Relaxed crystal structures

LiAl4 (F-43m), relaxed in r2SCAN:
{"group": "F-43m", "cell": {"a": 7.576}, "sites": [["Li", "4a", 0, 0, 0], ["Al", "16e", 0.6248, 0.6248, 0.6248]]}

Li9Al4As7 (F-43m), relaxed in r2SCAN:
{"group": "F-43m", "cell": {"a": 11.713}, "sites": [["As", "4a", 0, 0, 0], ["As", "24g", 0.0074, 0.25, 0.25], ["Al", "16e", 0.1272, 0.1272, 0.1272], ["Li", "16e", 0.86, 0.86, 0.86], ["Li", "16e", 0.6183, 0.6183, 0.6183], ["Li", "4c", 0.25, 0.25, 0.25]]}

Li2Al (F-43m), relaxed in r2SCAN:
{"group": "F-43m", "cell": {"a": 10.28}, "sites": [["Al", "4a", 0, 0, 0], ["Al", "16e", 0.1574, 0.1574, 0.1574], ["Li", "24f", 0.3075, 0, 0], ["Li", "16e", 0.8464, 0.8464, 0.8464]]}

Li3Al3Sb2As2 (F-43m), relaxed in r2SCAN:
{"group": "F-43m", "cell": {"a": 12.094}, "sites": [["Al", "24g", 0.0054, 0.25, 0.25], ["As", "16e", 0.1344, 0.1344, 0.1344], ["Sb", "16e", 0.6124, 0.6124, 0.6124], ["Li", "24f", 0.2101, 0, 0]]}

Li2Zn3Al3 (F-43m), relaxed in r2SCAN:
{"group": "F-43m", "cell": {"a": 10.402}, "sites": [["Al", "24f", 0.312, 0, 0], ["Zn", "24g", 0.9375, 0.25, 0.25], ["Li", "16e", 0.1308, 0.1308, 0.1308]]}

Li7Al12 (F-43m), relaxed in r2SCAN:
{"group": "F-43m", "cell": {"a": 11.312}, "sites": [["Al", "48h", 0.1703, 0.1703, 0.0013], ["Li", "4a", 0, 0, 0], ["Li", "4c", 0.25, 0.25, 0.25], ["Li", "4d", 0.75, 0.75, 0.75], ["Li", "16e", 0.4039, 0.4039, 0.4039]]}
